Relaxed structures from a DFT study of interstitial H in amorphous InGaZnO4 of low density (5.53 g/cm³)

They can include metastable forms and reference structures, such as a clean host or a free molecule. Learned potentials proposed many of the starting structures, and made any amorphous part.

A periodic cell (24 Ga, 1 H, 24 In, 96 O and 24 Zn atoms, charge +1), relaxed in r2SCAN:
169
Lattice="13.19 0 0 0 13.19 0 0 0 13.19" pbc="T T T"
O 1.642 3.681 0.006
In 8.03 4.73 0.177
Zn 8.558 7.629 0.212
O 5.718 0.871 0.283
O 11.33 11.703 0.316
In 11.4 4.698 0.353
Ga 3.157 7.204 0.432
Zn 12.079 7.93 0.508
O 0.35 0.735 0.576
O 10.047 8.787 0.638
Ga 5.804 9.355 0.632
Zn 9.449 12.579 0.61
O 9.894 1.254 0.724
O 4.404 3.721 0.684
O 4.66 7.982 1.169
O 7.398 3.038 1.315
Zn 11.751 1.245 1.442
O 7.714 6.417 1.57
O 0.698 11.178 1.586
Zn 1.412 4.498 1.738
O 9.782 4.669 1.706
O 2.285 6.309 1.751
O 3.366 12.745 1.816
O 12.739 4.74 2.009
Ga 12.099 11.314 1.956
O 8.733 11.488 2.002
Zn 1.465 13 1.986
In 6.466 1.281 2.163
O 12.915 7.864 2.216
O 6.774 9.147 2.285
In 9.197 2.704 2.45
Ga 4.225 3.743 2.504
In 9.103 9.532 2.488
In 5.979 7.039 2.644
O 11.64 12.857 2.908
O 11.258 2.453 2.996
Ga 1.222 7.134 2.996
O 2.514 3.68 3.083
O 5.313 5.1 3.122
O 11.155 10.219 3.108
O 6.086 12.64 3.145
O 8.208 1.136 3.332
Ga 4.298 12.363 3.317
O 5.115 2.347 3.362
In 9.158 5.935 3.357
Ga 11.994 4.09 3.543
O 9.778 7.887 3.501
O 0.976 0.751 3.634
Zn 11.68 8.375 3.604
In 8.09 12.351 3.797
Ga 6.078 9.886 3.875
O 4.424 10.658 3.96
Zn 12.315 1.115 4.083
O 8.399 3.98 4.148
O 2.09 8.37 4.061
Ga 6.617 4.52 4.339
O 10.923 5.272 4.419
O 7.178 6.373 4.392
O 0.871 5.939 4.463
Zn 11.07 11.674 4.466
O 5.341 8.302 4.575
O 7.674 10.394 4.575
Zn 1.645 4.132 4.708
O 3.697 0.115 4.805
O 13.046 3.331 4.948
Zn 3.485 9.251 4.945
Ga 1.992 0.848 5.086
In 4.794 1.971 5.385
O 12.503 8.11 5.359
O 9.406 12.115 5.451
Zn 12.125 6.181 5.614
Zn 1.26 7.566 5.589
O 5.841 3.709 5.784
Ga 6.452 7.418 5.799
O 11.715 1.091 5.916
O 2.569 2.532 5.863
O 12.075 11.1 5.947
Zn 9.086 3.803 6.127
Ga 12.242 2.77 6.535
O 1.737 12.941 6.538
O 7.851 8.309 6.6
O 3.122 10.108 6.719
In 8.291 10.474 6.71
In 9.991 0.342 6.896
O 8.726 2.005 6.943
O 8.097 5.331 6.867
In 11.797 9.232 6.897
In 3.779 12.174 6.869
O 5.121 0.685 6.988
O 5.408 6.618 7.047
O 10.862 3.802 7.149
O 10.684 6.807 7.106
Zn 6.235 4.866 7.33
O 6.347 11.203 7.276
In 13.151 12.171 7.3
O 13.103 5.563 7.365
Ga 8.85 6.927 7.409
O 1.702 7.682 7.394
Ga 2.033 2.845 7.671
O 9.985 9.656 7.769
O 0.253 2.364 7.919
Ga 11.399 5.349 8.039
Ga 2.015 9.37 8.031
O 2.409 4.55 8.146
O 0.228 10.126 8.09
Zn 6.818 12.893 8.068
O 8.774 12.334 8.217
Ga 1.42 6.119 8.379
O 11.568 13.13 8.402
H 1.854 0.171 8.624
Zn 5.021 1.909 8.602
O 3.058 1.761 8.779
Zn 5.03 7.339 8.797
Zn 5.393 10.401 8.763
In 8.233 2.302 8.933
O 5.465 3.865 8.851
O 3.93 11.623 8.919
O 1.199 12.833 9.12
O 8.913 7.316 9.216
O 6.589 1.113 9.305
O 3.266 6.702 9.426
Zn 3.811 4.799 9.518
Ga 9.986 8.893 9.482
In 12.864 1.13 9.604
O 8.248 4.235 9.553
O 5.857 8.886 9.628
O 11.719 8.179 9.793
O 11.271 5.282 9.858
O 2.012 9.292 9.918
In 10.021 12.507 10.008
O 6.032 6.269 10.13
O 9.474 1.343 10.224
O 0.812 6.543 10.17
Ga 6.578 4.566 10.253
In 13.019 9.834 10.257
O 11.089 10.723 10.256
Ga 2.861 1.837 10.636
In 2.655 11.684 10.559
Zn 9.484 5.271 10.653
Ga 12.231 6.624 10.699
In 7.357 7.791 10.685
Ga 2.347 7.451 10.863
O 8.913 9.339 10.921
O 1.031 1.997 10.959
O 3.663 3.454 10.996
O 11.693 0.502 11.214
O 3.433 0.314 11.418
O 0.695 11.44 11.4
O 8.461 6.355 11.944
In 10.288 2.016 11.985
O 6.627 3.973 11.95
O 9.029 11.861 11.982
Zn 7.537 10.682 12.129
O 9.764 4.012 12.229
O 3.297 6.084 12.164
In 10.501 10.152 12.243
O 12.58 9.302 12.393
Zn 12.735 12.618 12.429
O 11.914 6.409 12.496
O 3.183 10.95 12.466
Ga 3.263 4.302 12.569
O 2.108 8.287 12.55
O 7.076 8.751 12.645
Ga 0.586 2.289 12.726
Zn 5.813 2.643 12.923
O 12.049 2.797 12.986
In 1.329 10.169 13.068
In 4.375 12.534 13.138
O 5.911 11.055 13.175

A periodic cell (24 Ga, 1 H, 24 In, 96 O and 24 Zn atoms, charge +1), relaxed in HSE06:
169
Lattice="13.19 0 0 0 13.19 0 0 0 13.19" pbc="T T T"
O 1.647 3.676 0.019
In 8.028 4.718 0.174
Zn 8.561 7.621 0.188
O 5.725 0.862 0.3
O 11.334 11.687 0.308
In 11.394 4.696 0.359
Ga 3.166 7.213 0.431
Zn 12.092 7.934 0.498
O 0.344 0.742 0.568
O 10.043 8.795 0.614
Ga 5.823 9.339 0.633
Zn 9.458 12.56 0.61
O 9.9 1.241 0.72
O 4.4 3.718 0.689
O 4.688 7.961 1.161
O 7.404 3.033 1.319
Zn 11.748 1.243 1.444
O 7.718 6.404 1.555
O 0.704 11.177 1.56
Zn 1.411 4.535 1.733
O 9.779 4.659 1.706
O 2.271 6.353 1.751
O 3.375 12.745 1.815
Ga 12.111 11.313 1.945
O 12.731 4.728 2.002
O 8.738 11.483 2.025
Zn 1.469 13.005 1.976
In 6.466 1.285 2.173
O 12.909 7.87 2.218
O 6.794 9.129 2.28
In 9.194 2.702 2.455
Ga 4.228 3.743 2.507
In 9.13 9.532 2.454
In 5.997 7.02 2.632
O 11.665 12.856 2.898
O 11.252 2.46 2.994
Ga 1.218 7.164 3.008
O 2.52 3.724 3.082
O 5.334 5.088 3.112
O 11.164 10.226 3.101
O 6.082 12.668 3.178
O 8.216 1.12 3.309
In 9.155 5.929 3.34
Ga 4.3 12.356 3.316
O 5.093 2.329 3.358
Ga 11.989 4.098 3.54
O 9.768 7.883 3.461
O 0.983 0.757 3.633
Zn 11.671 8.374 3.601
In 8.076 12.347 3.805
Ga 6.082 9.862 3.861
O 4.43 10.633 3.894
Zn 12.32 1.129 4.075
O 8.399 3.975 4.146
O 2.055 8.392 4.098
Ga 6.625 4.516 4.343
O 10.917 5.286 4.394
O 7.179 6.366 4.382
Zn 11.066 11.69 4.448
O 0.853 5.956 4.453
O 5.342 8.291 4.565
O 7.639 10.413 4.597
Zn 1.632 4.153 4.698
O 3.685 0.093 4.805
O 13.038 3.339 4.947
Zn 3.474 9.278 4.93
Ga 1.996 0.852 5.079
In 4.783 1.953 5.374
O 12.455 8.128 5.386
O 9.401 12.108 5.449
Zn 12.047 6.205 5.646
Zn 1.214 7.549 5.604
O 5.824 3.688 5.762
Ga 6.445 7.407 5.788
O 11.71 1.094 5.907
O 2.572 2.526 5.862
O 12.087 11.17 5.946
Zn 9.075 3.782 6.149
Ga 12.245 2.762 6.531
O 1.729 12.966 6.543
O 7.857 8.282 6.578
O 3.112 10.138 6.721
In 8.293 10.437 6.696
In 10.006 0.329 6.891
O 8.058 5.299 6.862
In 11.814 9.328 6.875
In 3.731 12.203 6.906
O 5.088 0.678 6.979
O 8.746 1.985 6.975
O 5.406 6.622 7.043
O 10.644 6.733 7.115
O 10.873 3.785 7.154
Zn 6.19 4.851 7.315
O 6.416 11.18 7.333
In 13.16 12.211 7.316
O 13.092 5.585 7.382
Ga 8.824 6.884 7.397
O 1.706 7.689 7.399
Ga 2.036 2.849 7.666
O 9.996 9.636 7.753
O 0.259 2.37 7.916
Ga 2.007 9.379 8.026
O 2.394 4.554 8.145
Ga 11.401 5.321 8.059
O 0.229 10.16 8.083
Zn 6.872 12.873 8.093
O 8.829 12.352 8.237
Ga 1.414 6.128 8.386
O 11.594 13.164 8.403
Zn 5.028 1.9 8.592
H 1.865 0.223 8.653
O 3.056 1.772 8.787
Zn 5.034 7.323 8.81
Zn 5.393 10.397 8.774
O 5.455 3.861 8.859
O 3.917 11.612 8.93
In 8.253 2.272 8.957
O 1.213 12.868 9.127
O 8.888 7.304 9.192
O 6.598 1.107 9.29
O 3.262 6.699 9.439
Zn 3.793 4.79 9.521
Ga 9.985 8.84 9.454
In 12.878 1.153 9.61
O 8.245 4.2 9.559
O 5.861 8.876 9.634
O 11.719 8.182 9.81
O 11.269 5.282 9.873
O 1.982 9.28 9.906
In 10.048 12.517 10.016
O 6.05 6.257 10.132
O 0.81 6.542 10.178
O 9.454 1.323 10.277
Ga 6.58 4.553 10.254
In 13.02 9.839 10.254
O 11.121 10.758 10.269
Ga 2.86 1.848 10.642
In 2.657 11.723 10.568
Zn 9.479 5.234 10.664
Ga 12.232 6.622 10.708
In 7.363 7.785 10.676
Ga 2.339 7.458 10.862
O 8.951 9.308 10.902
O 1.036 2.007 10.968
O 3.655 3.459 11.008
O 11.708 0.53 11.206
O 3.45 0.332 11.42
O 0.705 11.443 11.389
O 6.637 3.957 11.949
O 8.454 6.34 11.935
In 10.293 2.015 12.004
O 9.033 11.834 11.985
Zn 7.526 10.689 12.138
O 9.762 4 12.247
O 3.28 6.081 12.18
In 10.508 10.143 12.217
O 12.598 9.304 12.383
Zn 12.73 12.616 12.417
O 11.912 6.399 12.503
O 2.146 8.311 12.543
O 3.178 10.983 12.456
Ga 3.258 4.303 12.579
O 7.087 8.761 12.626
Ga 0.58 2.299 12.731
Zn 5.812 2.642 12.939
O 12.048 2.812 12.978
In 1.34 10.178 13.046
In 4.382 12.537 13.147
O 5.895 11.04 13.185

A periodic cell (24 Ga, 1 H, 24 In, 96 O and 24 Zn atoms, charge -1), relaxed in r2SCAN:
169
Lattice="13.19 0 0 0 13.19 0 0 0 13.19" pbc="T T T"
O 5.91 11.084 0.008
O 1.7 3.697 0.061
In 8.061 4.757 0.169
Zn 8.528 7.658 0.162
O 5.673 0.909 0.361
In 11.425 4.699 0.377
O 11.333 11.666 0.38
Ga 3.166 7.215 0.49
O 0.388 0.717 0.599
Zn 12.107 7.929 0.577
Ga 5.796 9.38 0.636
Zn 9.487 12.624 0.612
O 9.957 1.292 0.68
O 4.462 3.759 0.687
O 10.027 8.772 0.676
O 4.661 8.018 1.194
O 7.43 3.036 1.274
Zn 11.787 1.261 1.436
O 7.713 6.439 1.551
O 9.793 4.691 1.716
O 0.691 11.157 1.65
Zn 1.433 4.529 1.783
O 2.324 6.331 1.837
O 3.379 12.63 1.836
O 12.764 4.784 2.03
Ga 12.089 11.304 2.02
O 8.761 11.507 1.998
Zn 1.492 12.973 2.008
In 6.488 1.296 2.21
O 12.977 7.908 2.281
O 6.772 9.19 2.28
In 9.233 2.695 2.395
Ga 4.254 3.833 2.493
In 9.104 9.548 2.532
In 6.018 7.095 2.665
O 11.609 12.849 2.949
O 11.276 2.48 2.974
O 2.559 3.657 3.094
Ga 1.291 7.201 3.086
O 5.245 5.229 3.151
O 11.16 10.213 3.193
O 6.109 12.659 3.201
O 8.264 1.126 3.304
O 5.405 2.645 3.417
In 9.152 5.919 3.382
Ga 4.31 12.363 3.385
Ga 12.001 4.109 3.546
O 9.782 7.873 3.5
O 0.922 0.831 3.554
Zn 11.673 8.351 3.645
In 8.145 12.354 3.81
Ga 6.104 9.936 3.899
Zn 12.279 1.12 4.089
O 8.391 3.941 4.131
O 4.438 10.669 4.061
O 2.19 8.389 4.202
Ga 6.572 4.426 4.255
O 10.947 5.306 4.417
O 7.207 6.321 4.377
O 3.7 0.489 4.493
O 0.922 5.968 4.513
O 7.757 10.368 4.525
O 5.431 8.318 4.583
Zn 11.139 11.68 4.555
Zn 1.665 4.166 4.713
O 13.058 3.36 4.925
Ga 1.996 0.952 4.965
Zn 3.622 9.217 5.169
In 4.768 2.068 5.371
O 12.517 8.114 5.391
O 9.438 12.106 5.487
Zn 12.117 6.185 5.678
Zn 1.289 7.572 5.67
O 2.564 2.626 5.845
O 5.866 3.755 5.822
Ga 6.533 7.39 5.783
O 11.633 1.156 5.885
O 12.173 11.179 6.04
Zn 9.04 3.762 6.139
O 1.671 12.982 6.348
Ga 12.251 2.796 6.516
O 7.946 8.291 6.542
In 8.376 10.453 6.724
In 10.003 0.343 6.948
O 8.148 5.346 6.884
In 11.946 9.297 6.947
O 4.908 0.848 7.031
O 8.693 1.986 7
O 5.44 6.644 7.022
O 10.825 3.767 7.13
O 10.741 6.749 7.139
O 3.494 9.567 7.102
O 6.495 11.181 7.243
Zn 6.291 4.923 7.328
O 13.086 5.38 7.398
Ga 8.92 6.939 7.405
O 1.378 7.65 7.524
In 0.021 12.255 7.46
Ga 2.025 2.939 7.642
O 0.32 2.335 7.795
O 10.076 9.614 7.756
In 3.16 13.084 7.791
Ga 11.371 5.262 8.076
O 2.45 4.601 8.179
Ga 2.07 9.221 8.193
O 0.346 10.158 8.157
Zn 6.839 12.766 8.185
Zn 5.096 10.264 8.25
O 8.833 12.319 8.287
Ga 1.324 6.05 8.446
O 11.552 13.177 8.437
Zn 5.168 2.098 8.525
Zn 5.002 7.413 8.746
O 3.122 1.88 8.775
O 5.502 3.966 8.868
In 8.28 2.241 9.014
O 3.847 11.601 9.01
O 1.259 12.925 9.095
O 8.928 7.353 9.202
O 6.578 1.079 9.265
O 3.261 6.764 9.447
O 5.868 8.983 9.44
Zn 3.855 4.894 9.545
Ga 10.037 8.911 9.501
In 12.81 1.303 9.643
O 8.278 4.209 9.573
O 11.765 8.161 9.813
O 11.244 5.327 9.886
H 11.685 2.699 10.045
O 6.02 6.321 10.109
O 1.942 9.173 10.059
In 10.069 12.502 10.067
Ga 6.632 4.642 10.268
O 0.821 6.417 10.265
In 13.026 9.828 10.303
O 11.08 10.659 10.261
O 9.255 1.215 10.45
Ga 2.908 1.871 10.648
In 7.316 7.89 10.59
In 2.546 11.801 10.615
Zn 9.483 5.293 10.675
Ga 12.234 6.62 10.744
Ga 2.326 7.425 10.928
O 8.933 9.311 10.941
O 1.12 1.939 11.046
O 3.682 3.508 10.99
O 11.655 0.361 11.256
O 3.531 0.357 11.412
O 0.659 11.414 11.473
In 10.451 2.068 11.882
O 8.412 6.374 11.907
O 6.63 4.01 11.952
O 9.05 11.805 12.04
Zn 7.53 10.696 12.148
O 9.814 4.038 12.249
O 3.314 6.107 12.208
In 10.5 10.136 12.287
O 12.566 9.287 12.446
O 11.925 6.425 12.546
O 3.142 10.992 12.483
Zn 12.72 12.606 12.491
Ga 3.301 4.316 12.582
O 2.068 8.261 12.643
O 7.027 8.772 12.605
Ga 0.659 2.286 12.777
Zn 5.889 2.653 12.945
O 12.128 2.807 13.051
In 1.325 10.16 13.122
In 4.376 12.538 13.158

A periodic cell (24 Ga, 1 H, 24 In, 96 O and 24 Zn atoms, charge -1), relaxed in HSE06:
169
Lattice="13.19 0 0 0 13.19 0 0 0 13.19" pbc="T T T"
O 1.693 3.691 0.067
Zn 8.534 7.649 0.146
In 8.057 4.747 0.17
O 5.688 0.898 0.367
In 11.416 4.688 0.38
O 11.34 11.652 0.377
Ga 3.176 7.226 0.488
O 0.382 0.723 0.596
Zn 12.127 7.925 0.567
Ga 5.817 9.37 0.628
Zn 9.492 12.599 0.616
O 9.954 1.276 0.691
O 4.448 3.746 0.684
O 10.021 8.785 0.659
O 4.686 8.007 1.183
O 7.437 3.033 1.28
Zn 11.781 1.254 1.443
O 7.719 6.431 1.543
O 0.698 11.156 1.623
O 9.789 4.683 1.717
Zn 1.432 4.564 1.772
O 2.315 6.37 1.833
O 3.392 12.634 1.833
O 12.755 4.771 2.018
Ga 12.104 11.305 2.014
O 8.772 11.504 2.031
Zn 1.499 12.976 2.002
In 6.489 1.298 2.212
O 12.974 7.91 2.284
O 6.785 9.183 2.274
In 9.227 2.695 2.406
Ga 4.261 3.83 2.489
In 9.13 9.552 2.508
In 6.033 7.087 2.652
O 11.637 12.85 2.944
O 11.268 2.488 2.972
O 2.565 3.697 3.084
O 5.275 5.218 3.124
Ga 1.292 7.226 3.094
O 11.173 10.222 3.191
O 6.113 12.67 3.203
O 8.264 1.118 3.291
O 5.383 2.623 3.405
In 9.15 5.921 3.365
Ga 4.319 12.363 3.38
Ga 11.994 4.119 3.539
O 9.775 7.876 3.471
O 0.936 0.819 3.57
Zn 11.67 8.353 3.645
In 8.133 12.355 3.821
Ga 6.104 9.92 3.885
O 4.447 10.668 4.044
Zn 12.291 1.139 4.084
O 8.39 3.946 4.13
O 2.161 8.41 4.23
Ga 6.581 4.437 4.255
O 10.943 5.328 4.388
O 7.209 6.323 4.367
O 3.706 0.475 4.499
O 0.917 5.978 4.496
O 7.727 10.388 4.545
Zn 11.137 11.698 4.545
O 5.429 8.309 4.564
Zn 1.654 4.17 4.699
O 13.044 3.369 4.918
Ga 2.008 0.932 4.977
Zn 3.61 9.239 5.167
In 4.752 2.072 5.357
O 12.478 8.124 5.419
O 9.432 12.102 5.491
Zn 12.051 6.2 5.704
Zn 1.25 7.55 5.675
O 2.559 2.619 5.839
O 5.843 3.758 5.797
Ga 6.523 7.388 5.77
O 11.62 1.165 5.874
O 12.188 11.235 6.04
Zn 9.028 3.751 6.166
O 1.691 12.981 6.369
Ga 12.249 2.792 6.508
O 7.944 8.276 6.523
In 8.367 10.424 6.704
O 8.112 5.33 6.89
In 11.943 9.374 6.921
In 10.022 0.331 6.951
O 4.883 0.88 7.021
O 8.719 1.971 7.034
O 5.435 6.659 7.018
O 10.833 3.766 7.122
O 3.486 9.589 7.11
O 10.698 6.702 7.152
Zn 6.245 4.921 7.315
O 6.534 11.167 7.304
O 13.068 5.403 7.411
Ga 8.89 6.917 7.404
O 1.416 7.634 7.523
In 0.047 12.269 7.479
Ga 2.027 2.932 7.636
O 10.078 9.617 7.739
O 0.322 2.337 7.779
In 3.175 13.096 7.803
Ga 11.363 5.244 8.093
O 0.341 10.159 8.148
O 2.429 4.596 8.178
Ga 2.064 9.214 8.188
Zn 6.907 12.745 8.24
Zn 5.091 10.271 8.28
O 8.88 12.338 8.314
O 11.579 13.184 8.434
Zn 5.178 2.091 8.528
Ga 1.312 6.048 8.451
O 3.119 1.887 8.781
Zn 5.006 7.401 8.765
O 5.496 3.966 8.877
In 8.298 2.219 9.036
O 3.845 11.625 9.027
O 1.27 12.943 9.101
O 8.906 7.375 9.183
O 6.59 1.082 9.268
Zn 3.834 4.873 9.544
O 3.267 6.751 9.469
Ga 10.036 8.9 9.486
O 5.863 8.977 9.461
In 12.802 1.329 9.64
O 8.276 4.178 9.584
O 11.755 8.161 9.838
O 11.239 5.326 9.898
H 11.682 2.713 10.006
O 1.916 9.153 10.046
O 6.051 6.317 10.107
In 10.103 12.508 10.074
Ga 6.635 4.634 10.27
O 0.814 6.418 10.267
In 13.026 9.82 10.299
O 11.093 10.665 10.263
O 9.271 1.207 10.469
Ga 2.892 1.877 10.649
In 7.325 7.887 10.584
In 2.544 11.844 10.62
Zn 9.484 5.243 10.696
Ga 12.23 6.615 10.752
Ga 2.32 7.423 10.926
O 8.949 9.303 10.932
O 3.664 3.507 10.999
O 1.109 1.939 11.05
O 11.663 0.376 11.257
O 3.53 0.378 11.424
O 0.662 11.407 11.456
In 10.438 2.045 11.916
O 8.421 6.355 11.907
O 6.636 4.004 11.954
O 9.059 11.786 12.042
Zn 7.526 10.69 12.124
O 3.294 6.102 12.225
O 9.807 4.011 12.27
In 10.509 10.13 12.273
O 12.579 9.287 12.441
O 3.132 11.028 12.471
Zn 12.725 12.601 12.483
Ga 3.288 4.314 12.587
O 11.924 6.408 12.552
O 2.103 8.284 12.634
O 7.037 8.768 12.592
Ga 0.647 2.29 12.777
Zn 5.884 2.652 12.955
O 12.118 2.81 13.042
In 1.336 10.169 13.098
O 5.9 11.067 13.18
In 4.386 12.541 13.159

A periodic cell (24 Ga, 24 In, 96 O and 24 Zn atoms), relaxed in r2SCAN:
168
Lattice="13.19 0 0 0 13.19 0 0 0 13.19" pbc="T T T"
O 1.673 3.647 0.023
Zn 8.517 7.643 0.142
In 8.036 4.745 0.158
O 5.659 0.888 0.337
O 11.324 11.688 0.325
In 11.407 4.688 0.368
Ga 3.156 7.18 0.458
Zn 12.106 7.919 0.541
O 0.351 0.722 0.562
O 10.016 8.768 0.635
Ga 5.785 9.365 0.596
Zn 9.451 12.58 0.606
O 9.943 1.248 0.691
O 4.437 3.737 0.675
O 4.651 7.994 1.151
O 7.427 3.008 1.255
Zn 11.778 1.212 1.449
O 7.704 6.425 1.53
O 0.677 11.159 1.604
O 9.782 4.666 1.707
Zn 1.421 4.466 1.761
O 2.318 6.273 1.796
O 3.361 12.619 1.818
O 12.75 4.714 2.022
Ga 12.077 11.287 1.969
O 8.744 11.473 1.984
Zn 1.477 12.972 1.973
In 6.472 1.276 2.189
O 12.982 7.865 2.239
O 6.753 9.166 2.249
In 9.21 2.685 2.409
Ga 4.235 3.811 2.482
In 9.085 9.51 2.503
In 5.998 7.074 2.637
O 11.597 12.814 2.928
O 11.259 2.432 2.97
Ga 1.291 7.149 3.046
O 2.543 3.607 3.087
O 5.225 5.211 3.131
O 11.152 10.173 3.117
O 6.092 12.636 3.175
O 8.251 1.095 3.283
O 5.397 2.628 3.403
In 9.141 5.897 3.37
Ga 4.293 12.346 3.366
O 0.902 0.807 3.533
Ga 11.99 4.055 3.549
O 9.789 7.842 3.472
Zn 11.683 8.325 3.602
In 8.122 12.327 3.793
Ga 6.086 9.912 3.867
O 4.423 10.652 4.039
Zn 12.261 1.074 4.091
O 8.372 3.921 4.109
Ga 6.55 4.406 4.234
O 2.197 8.338 4.159
O 10.916 5.231 4.433
O 7.194 6.298 4.352
O 3.69 0.471 4.486
O 0.911 5.915 4.476
O 7.745 10.336 4.493
Zn 11.106 11.604 4.505
O 5.417 8.3 4.566
Zn 1.651 4.117 4.707
Ga 1.982 0.929 4.94
O 13.038 3.32 4.955
Zn 3.601 9.204 5.138
O 12.52 8.037 5.341
In 4.763 2.046 5.36
O 9.434 12.069 5.463
Zn 12.15 6.112 5.632
Zn 1.295 7.528 5.625
O 5.85 3.738 5.806
Ga 6.523 7.367 5.756
O 11.663 1.107 5.901
O 2.518 2.581 5.868
O 12.143 11.017 5.956
Zn 9.06 3.748 6.088
O 1.667 12.947 6.32
O 7.947 8.257 6.515
Ga 12.243 2.753 6.553
In 8.37 10.411 6.678
In 10.008 0.311 6.917
O 8.704 1.963 6.922
O 8.161 5.315 6.863
In 11.88 9.143 6.924
O 4.928 0.822 7.015
O 5.445 6.615 7.005
O 10.754 6.767 7.135
O 3.453 9.62 7.069
O 10.819 3.73 7.166
O 6.517 11.161 7.227
Zn 6.295 4.894 7.311
In 0.03 12.08 7.324
O 13.087 5.344 7.373
Ga 8.912 6.91 7.391
O 1.425 7.581 7.476
Ga 1.998 2.873 7.672
In 3.205 12.99 7.731
O 10.052 9.609 7.757
O 0.262 2.318 7.924
Ga 11.373 5.258 8.055
Ga 2.05 9.167 8.15
O 0.292 10.036 8.109
O 2.431 4.531 8.208
Zn 5.117 10.226 8.218
Zn 6.844 12.746 8.175
O 8.849 12.343 8.278
Ga 1.331 6.005 8.429
O 11.628 13.074 8.387
Zn 5.158 2.054 8.525
Zn 4.991 7.369 8.728
O 3.098 1.782 8.768
In 8.272 2.266 8.921
O 5.495 3.927 8.851
O 3.995 11.629 9.028
O 1.331 12.685 9.003
O 8.918 7.316 9.195
O 6.612 1.071 9.255
O 3.243 6.729 9.424
O 5.858 8.94 9.412
O 8.262 4.209 9.546
Zn 3.855 4.858 9.544
Ga 10.003 8.885 9.484
In 13.05 0.942 9.573
O 11.728 8.148 9.819
O 11.257 5.255 9.875
O 1.964 9.189 10.023
In 10.087 12.512 10.021
O 5.992 6.287 10.105
O 0.799 6.427 10.229
O 9.469 1.331 10.26
Ga 6.616 4.612 10.256
In 13.022 9.816 10.279
O 11.1 10.69 10.27
Ga 2.913 1.821 10.644
In 7.294 7.86 10.578
In 2.631 11.65 10.589
Zn 9.469 5.285 10.651
Ga 12.214 6.593 10.724
Ga 2.318 7.399 10.905
O 8.907 9.332 10.905
O 1.086 1.961 10.951
O 3.686 3.452 10.983
O 11.747 0.491 11.176
O 3.445 0.293 11.434
O 0.684 11.418 11.44
O 6.623 3.981 11.939
O 8.401 6.362 11.884
In 10.35 2.034 11.957
O 9.043 11.85 11.981
Zn 7.532 10.691 12.088
O 9.777 4.024 12.233
O 3.292 6.068 12.173
In 10.489 10.133 12.257
O 12.564 9.289 12.423
Zn 12.716 12.599 12.443
O 11.905 6.406 12.525
O 3.176 10.905 12.486
Ga 3.278 4.281 12.564
O 2.048 8.226 12.612
O 7.025 8.76 12.574
Ga 0.608 2.268 12.706
Zn 5.861 2.636 12.932
O 12.087 2.82 12.945
In 1.322 10.137 13.1
O 5.924 11.073 13.162
In 4.367 12.507 13.151
